Relaxed structures from a DFT study of atomic O adsorbed on Rh(211) precovered with 16.9 O per nm²

They can include metastable forms and reference structures, such as a clean host or a free molecule. Learned potentials proposed many of the starting structures, and made any amorphous part.

A slab (O19Rh72), relaxed in rev-vdW-DF2 with the first 36 atoms held:
91
Lattice="10.4379 0 0 -2.0876 10.227 0 0 0 25" pbc="T T F"
Rh 9.394 0.852 6
Rh 7.307 2.557 6
Rh 5.219 4.261 6
Rh 3.131 5.966 6
Rh 1.044 7.67 6
Rh -1.044 9.375 6
Rh 3.479 0 6.778
Rh 1.392 1.704 6.778
Rh -0.696 3.409 6.778
Rh 7.654 5.114 6.778
Rh 5.567 6.818 6.778
Rh 3.479 8.523 6.778
Rh 5.915 0.852 7.556
Rh 3.827 2.557 7.556
Rh 1.74 4.261 7.556
Rh -0.348 5.966 7.556
Rh 8.002 7.67 7.556
Rh 5.915 9.375 7.556
Rh 0 0 8.334
Rh 8.35 1.704 8.334
Rh 6.263 3.409 8.334
Rh 4.175 5.114 8.334
Rh 2.088 6.818 8.334
Rh 0 8.523 8.334
Rh 2.436 0.852 9.112
Rh 0.348 2.557 9.112
Rh 8.698 4.261 9.112
Rh 6.611 5.966 9.112
Rh 4.523 7.67 9.112
Rh 2.436 9.375 9.112
Rh 6.959 0 9.89
Rh 4.871 1.704 9.89
Rh 2.783 3.409 9.89
Rh 0.696 5.114 9.89
Rh -1.392 6.818 9.89
Rh 6.959 8.523 9.89
Rh 9.398 0.857 10.639
Rh 7.308 2.558 10.641
Rh 5.226 4.268 10.643
Rh 3.137 5.973 10.637
Rh 1.046 7.669 10.644
Rh -1.041 9.368 10.649
Rh 1.41 1.71 11.405
Rh 9.733 3.433 11.427
Rh 7.659 5.136 11.428
Rh 5.576 6.83 11.43
Rh 1.399 10.222 11.438
Rh 3.491 8.524 11.453
Rh 1.761 4.302 12.146
Rh 5.942 0.886 12.156
Rh 3.867 2.6 12.17
Rh -0.361 5.955 12.171
Rh 8.01 7.684 12.204
Rh 5.937 9.415 12.187
Rh 2.078 6.799 12.933
Rh 10.424 0.002 12.976
Rh 8.362 1.726 12.972
Rh 6.303 3.442 12.997
Rh 4.195 5.115 12.988
Rh -0.038 8.46 12.985
Rh 0.268 2.572 13.895
Rh 2.346 0.77 13.991
Rh 8.895 4.432 13.998
O 5.549 0.532 14.077
O 3.535 2.325 14.137
O 1.42 4.165 14.105
Rh 2.284 9.209 14.124
Rh 6.529 5.84 14.243
O 7.836 7.383 14.166
Rh 4.428 7.641 14.184
O 5.714 9.195 14.189
O 9.574 1.086 14.422
O 7.601 2.877 14.361
O 5.304 4.352 14.443
O 3.231 6.118 14.425
O -0.933 9.52 14.426
O 1.076 7.628 14.47
Rh 0.809 5.636 15.429
O 8.003 5.263 15.53
Rh 2.221 3.041 15.565
O 5.724 7.085 15.586
Rh 4.452 9.951 15.64
Rh 4.372 1.229 15.663
Rh 7.034 8.559 15.7
Rh -1.396 6.834 15.902
O 1.115 4.165 16.587
O 5.915 9.668 16.76
O 3.227 2.142 16.88
O 0.163 6.707 16.872
O 5.406 0.41 16.995
O 8.206 8.107 17.082

A slab (O19Rh72), relaxed in rev-vdW-DF2 with the first 36 atoms held:
91
Lattice="10.4379 0 0 -2.0876 10.227 0 0 0 25" pbc="T T F"
Rh 9.394 0.852 6
Rh 7.307 2.557 6
Rh 5.219 4.261 6
Rh 3.131 5.966 6
Rh 1.044 7.67 6
Rh -1.044 9.375 6
Rh 3.479 0 6.778
Rh 1.392 1.704 6.778
Rh -0.696 3.409 6.778
Rh 7.654 5.114 6.778
Rh 5.567 6.818 6.778
Rh 3.479 8.523 6.778
Rh 5.915 0.852 7.556
Rh 3.827 2.557 7.556
Rh 1.74 4.261 7.556
Rh -0.348 5.966 7.556
Rh 8.002 7.67 7.556
Rh 5.915 9.375 7.556
Rh 0 0 8.334
Rh 8.35 1.704 8.334
Rh 6.263 3.409 8.334
Rh 4.175 5.114 8.334
Rh 2.088 6.818 8.334
Rh 0 8.523 8.334
Rh 2.436 0.852 9.112
Rh 0.348 2.557 9.112
Rh 8.698 4.261 9.112
Rh 6.611 5.966 9.112
Rh 4.523 7.67 9.112
Rh 2.436 9.375 9.112
Rh 6.959 0 9.89
Rh 4.871 1.704 9.89
Rh 2.783 3.409 9.89
Rh 0.696 5.114 9.89
Rh -1.392 6.818 9.89
Rh 6.959 8.523 9.89
Rh 5.229 4.265 10.647
Rh 1.049 7.67 10.638
Rh -1.044 9.374 10.638
Rh 9.388 0.862 10.656
Rh 7.298 2.56 10.661
Rh 3.142 5.955 10.662
Rh 3.485 0.021 11.402
Rh 1.395 1.722 11.414
Rh -0.686 3.415 11.434
Rh 7.679 5.111 11.435
Rh 5.578 6.818 11.413
Rh 3.494 8.523 11.398
Rh 5.923 0.882 12.209
Rh 3.804 2.541 12.174
Rh 1.765 4.269 12.211
Rh -0.318 6.008 12.164
Rh 8.034 7.714 12.158
Rh 5.941 9.416 12.18
Rh 6.237 3.412 12.925
Rh -0.003 0.014 13.002
Rh 8.345 1.721 13.018
Rh 4.157 5.045 13.003
Rh 2.079 6.813 12.996
Rh 0.02 8.537 12.967
Rh 2.489 0.873 13.79
Rh 6.564 5.921 13.944
Rh 2.4 9.374 13.899
Rh 4.447 7.61 13.969
O 5.473 0.786 14.147
O -0.572 5.823 14.146
O 7.726 7.487 14.12
Rh 0.331 2.439 14.248
O 1.69 3.958 14.195
Rh 8.62 4.259 14.189
O 5.589 9.185 14.163
O 9.494 0.988 14.445
O 3.282 6.129 14.437
O 1.235 7.902 14.438
O -0.849 9.576 14.383
O 7.363 2.764 14.51
O 5.431 4.435 14.552
O 1.912 1.772 15.422
O -0.482 3.711 15.549
Rh 0.793 5.215 15.566
Rh 4.378 9.997 15.582
Rh 8.644 6.562 15.658
Rh 6.467 8.047 15.66
Rh 3.043 3.268 15.765
Rh 5.765 2.855 15.868
O 6.207 1.251 16.66
O -0.293 6.273 16.716
O 2.011 4.504 16.782
O 5.376 9.002 16.85
O 4.393 3.323 17.015
O 7.479 7.201 17.008

A slab (O19Rh72), relaxed in rev-vdW-DF2 with the first 36 atoms held:
91
Lattice="10.4379 0 0 -2.0876 10.227 0 0 0 25" pbc="T T F"
Rh 9.394 0.852 6
Rh 7.307 2.557 6
Rh 5.219 4.261 6
Rh 3.131 5.966 6
Rh 1.044 7.67 6
Rh -1.044 9.375 6
Rh 3.479 0 6.778
Rh 1.392 1.704 6.778
Rh -0.696 3.409 6.778
Rh 7.654 5.114 6.778
Rh 5.567 6.818 6.778
Rh 3.479 8.523 6.778
Rh 5.915 0.852 7.556
Rh 3.827 2.557 7.556
Rh 1.74 4.261 7.556
Rh -0.348 5.966 7.556
Rh 8.002 7.67 7.556
Rh 5.915 9.375 7.556
Rh 0 0 8.334
Rh 8.35 1.704 8.334
Rh 6.263 3.409 8.334
Rh 4.175 5.114 8.334
Rh 2.088 6.818 8.334
Rh 0 8.523 8.334
Rh 2.436 0.852 9.112
Rh 0.348 2.557 9.112
Rh 8.698 4.261 9.112
Rh 6.611 5.966 9.112
Rh 4.523 7.67 9.112
Rh 2.436 9.375 9.112
Rh 6.959 0 9.89
Rh 4.871 1.704 9.89
Rh 2.783 3.409 9.89
Rh 0.696 5.114 9.89
Rh -1.392 6.818 9.89
Rh 6.959 8.523 9.89
Rh 1.052 7.674 10.64
Rh -1.045 9.373 10.634
Rh 9.386 0.859 10.652
Rh 7.297 2.561 10.653
Rh 5.217 4.259 10.658
Rh 3.141 5.956 10.668
Rh 3.477 0.027 11.411
Rh 1.4 1.706 11.437
Rh 9.737 3.424 11.405
Rh 7.678 5.119 11.433
Rh 5.58 6.812 11.423
Rh 3.49 8.523 11.4
Rh 5.917 0.879 12.214
Rh 3.814 2.552 12.169
Rh 1.759 4.276 12.19
Rh -0.304 6.013 12.175
Rh 8.048 7.717 12.169
Rh 5.939 9.401 12.183
Rh 6.241 3.418 12.921
Rh 0.042 0.008 12.953
Rh 8.32 1.692 13.003
Rh 4.156 5.055 13.029
Rh 2.085 6.82 13.009
Rh 0.051 8.569 12.982
Rh 0.373 2.446 13.928
Rh 2.407 9.385 13.886
Rh 6.611 5.91 13.96
Rh 4.45 7.595 13.99
Rh 2.645 1.151 14.114
O 1.788 3.81 14.108
O 7.837 7.442 14.138
O 5.454 0.808 14.164
Rh 8.674 4.225 14.165
O -0.405 5.698 14.159
O 5.606 9.154 14.174
O -0.678 9.811 14.312
O 9.552 1.005 14.38
O 1.244 7.925 14.445
O 7.372 2.77 14.492
O 5.447 4.429 14.545
O 3.258 6.113 14.463
O -0.411 3.498 15.444
Rh 0.932 4.929 15.61
Rh 8.806 6.468 15.63
Rh 6.576 8.053 15.627
Rh 4.465 10.107 15.563
O 2.909 1.176 16.019
Rh 5.908 2.983 15.961
Rh 3.229 2.874 16.551
O 6.342 1.354 16.68
O -0.162 6.044 16.695
O 5.559 9.123 16.77
O 7.662 7.229 16.938
O 1.823 3.952 16.965
O 4.74 3.728 17.175

A slab (O18Rh72), relaxed in rev-vdW-DF2 with the first 36 atoms held:
90
Lattice="10.4379 0 0 -2.0876 10.227 0 0 0 25" pbc="T T F"
Rh 9.394 0.852 6
Rh 7.307 2.557 6
Rh 5.219 4.261 6
Rh 3.131 5.966 6
Rh 1.044 7.67 6
Rh -1.044 9.375 6
Rh 3.479 0 6.778
Rh 1.392 1.704 6.778
Rh -0.696 3.409 6.778
Rh 7.654 5.114 6.778
Rh 5.567 6.818 6.778
Rh 3.479 8.523 6.778
Rh 5.915 0.852 7.556
Rh 3.827 2.557 7.556
Rh 1.74 4.261 7.556
Rh -0.348 5.966 7.556
Rh 8.002 7.67 7.556
Rh 5.915 9.375 7.556
Rh 0 0 8.334
Rh 8.35 1.704 8.334
Rh 6.263 3.409 8.334
Rh 4.175 5.114 8.334
Rh 2.088 6.818 8.334
Rh 0 8.523 8.334
Rh 2.436 0.852 9.112
Rh 0.348 2.557 9.112
Rh 8.698 4.261 9.112
Rh 6.611 5.966 9.112
Rh 4.523 7.67 9.112
Rh 2.436 9.375 9.112
Rh 6.959 0 9.89
Rh 4.871 1.704 9.89
Rh 2.783 3.409 9.89
Rh 0.696 5.114 9.89
Rh -1.392 6.818 9.89
Rh 6.959 8.523 9.89
Rh 9.384 0.868 10.63
Rh 1.053 7.669 10.622
Rh -1.048 9.367 10.634
Rh 7.298 2.565 10.665
Rh 5.214 4.254 10.663
Rh 3.141 5.954 10.675
Rh 3.476 0.02 11.407
Rh 1.395 1.72 11.416
Rh -0.689 3.412 11.441
Rh 7.676 5.117 11.445
Rh 5.579 6.816 11.427
Rh 3.489 8.515 11.408
Rh 5.931 0.88 12.2
Rh 3.816 2.551 12.156
Rh 1.756 4.267 12.211
Rh -0.323 6.016 12.163
Rh 8.053 7.726 12.161
Rh 5.945 9.409 12.171
Rh 0.043 0.005 12.934
Rh 6.242 3.408 12.933
Rh -0.008 8.618 12.944
Rh 8.36 1.675 13.025
Rh 4.139 5.052 13.027
Rh 2.028 6.825 13.023
Rh 2.516 0.922 13.726
Rh 2.344 9.382 13.89
Rh 6.566 5.911 13.973
Rh 4.405 7.581 13.99
O 5.489 0.746 14.137
O -0.556 5.762 14.134
O 7.754 7.478 14.121
O 5.577 9.13 14.137
O 1.693 3.847 14.18
Rh 8.617 4.215 14.183
Rh 0.321 2.331 14.261
O 9.527 0.842 14.439
O 1.112 7.964 14.447
O 7.36 2.723 14.507
O 3.219 6.112 14.46
O 5.421 4.417 14.556
O 1.864 1.558 15.419
O -0.495 3.643 15.536
Rh 0.823 5.115 15.534
Rh 8.684 6.532 15.641
Rh 4.385 9.947 15.563
Rh 6.482 8.033 15.651
Rh 5.738 2.8 15.843
Rh 3.03 3.055 15.808
O 6.196 1.199 16.646
O -0.248 6.206 16.677
O 1.982 4.328 16.755
O 5.383 8.967 16.849
O 4.381 3.206 17.037
O 7.544 7.223 16.987
